Relaxed structures: In0.25Ga0.75As0.75Sb0.25/Al0.5625Ga0.4375As0.25Sb0.75 on Al0.5625Ga0.4375As0.25Sb0.75(001)

Each layer is strained to the substrate's lattice, and an alloy is one quasirandom cell.

Bulk In0.25Ga0.75As0.75Sb0.25, strained in its (001) plane (12 As, 12 Ga, 4 In and 4 Sb atoms), relaxed in r2SCAN+rVV10:
32
Lattice="8.5136 0 0 0 8.5136 0 0 0 11.4689" pbc="T T T"
Ga 4.346 0.032 0.655
Ga 8.42 0.038 0.703
Ga 4.28 4.229 0.736
Ga 8.488 4.232 0.769
Sb 2.171 0.011 2.109
As 6.336 0.014 2.105
As 2.147 4.247 2.089
As 6.364 4.243 2.09
Ga 6.289 2.159 3.434
Ga 6.295 6.35 3.448
Ga 2.226 2.233 3.522
Ga 2.222 6.282 3.538
Sb 8.485 2.092 4.882
As 4.285 2.245 4.887
As 4.287 6.251 4.935
Sb 8.483 6.432 4.951
In 4.338 0.019 6.318
Ga 4.288 4.209 6.419
Ga 8.405 0.045 6.479
In 8.511 4.223 6.611
Sb 2.064 0.08 7.925
As 6.43 0.102 7.934
As 2.272 4.159 7.942
As 6.255 4.162 7.936
Ga 6.363 2.154 9.367
In 6.372 6.373 9.362
Ga 2.156 2.206 9.454
In 2.146 6.295 9.47
As 4.288 2.143 10.783
As 8.486 2.175 10.775
As 4.295 6.372 10.938
As 8.48 6.357 10.936

A superlattice of the two layers (13 Al, 23 As, 31 Ga, 4 In and 25 Sb atoms), relaxed in r2SCAN:
96
Lattice="8.5136 0 0 0 8.5136 0 0 0 35.2554" pbc="T T T"
Ga 0.001 4.276 0.692
Ga 4.246 4.272 0.666
Ga 4.355 8.502 0.653
Ga 8.412 8.486 0.761
As 6.359 4.274 2.022
As 2.145 4.277 2.071
Sb 2.185 8.486 2.125
As 6.322 8.493 2.132
Ga 6.288 2.175 3.397
Ga 2.23 2.233 3.491
Ga 6.289 6.332 3.466
Ga 2.227 6.273 3.57
Sb 8.485 2.1 4.858
As 4.287 2.253 4.868
As 4.289 6.24 4.959
Sb 8.481 6.423 4.964
In 4.336 0.026 6.321
Ga 4.288 4.2 6.428
Ga 8.401 0.053 6.471
In 8.512 4.212 6.618
Sb 2.058 0.085 7.936
As 6.432 0.104 7.94
As 6.257 4.158 7.942
As 2.273 4.155 7.953
Ga 6.364 2.158 9.376
In 6.373 6.369 9.373
Ga 2.157 2.212 9.473
In 2.147 6.292 9.487
As 4.295 2.147 10.795
As 8.481 2.187 10.791
As 8.476 6.34 10.961
As 4.3 6.369 10.963
Ga 4.349 0.042 12.139
Ga 8.416 0.043 12.16
Ga 4.293 4.22 12.238
Ga 8.479 4.222 12.296
Sb 2.151 0.029 13.561
As 6.353 0.028 13.572
As 2.17 4.232 13.6
As 6.347 4.233 13.652
Ga 6.293 6.41 14.943
Ga 6.296 2.106 14.987
Ga 2.226 2.204 15.037
Ga 2.231 6.314 14.981
As 4.27 2.114 16.45
Sb 0.001 6.409 16.411
As 4.266 6.408 16.408
Sb 8.508 2.112 16.459
Al 4.269 4.275 17.723
Al 8.502 4.275 17.925
Ga 4.248 8.508 17.862
Al 0.008 8.503 18.03
As 2.164 8.508 19.322
As 6.35 8.497 19.3
Sb 2.181 4.269 19.374
Sb 6.327 4.276 19.366
Al 6.356 2.005 20.743
Ga 2.166 2.006 20.794
Ga 2.154 6.515 20.816
Ga 6.361 6.5 20.79
Sb 8.501 2.07 22.296
Sb 8.497 6.449 22.348
Sb 4.277 2.073 22.362
Sb 4.274 6.45 22.371
Al 8.51 4.234 23.832
Ga 4.255 4.261 23.83
Ga 4.339 0.005 23.973
Al 8.4 0.031 23.978
Sb 2.138 0.023 25.412
As 6.36 0.035 25.416
Sb 2.147 4.238 25.414
Sb 6.364 4.239 25.407
Al 6.377 6.514 26.823
Al 6.282 2.015 26.925
Ga 2.135 6.409 26.914
Al 2.249 2.105 27.02
As 4.287 2.056 28.441
Sb 8.499 2.066 28.417
Sb 4.27 6.419 28.43
Sb 8.499 6.451 28.417
Al 4.272 4.133 29.804
Al 8.504 4.256 29.863
Ga 4.253 0.064 29.992
Al 0.004 0.008 30.084
As 2.142 0.029 31.408
As 6.373 0.012 31.402
Sb 2.141 4.234 31.387
Sb 6.376 4.24 31.382
Al 6.396 2.028 32.847
Ga 2.145 6.49 32.827
Ga 6.369 6.467 32.813
Ga 2.118 2.03 32.89
Sb 4.268 2.114 34.398
Sb 4.268 6.405 34.367
Sb 8.501 6.421 34.378
Sb 8.501 2.088 34.453
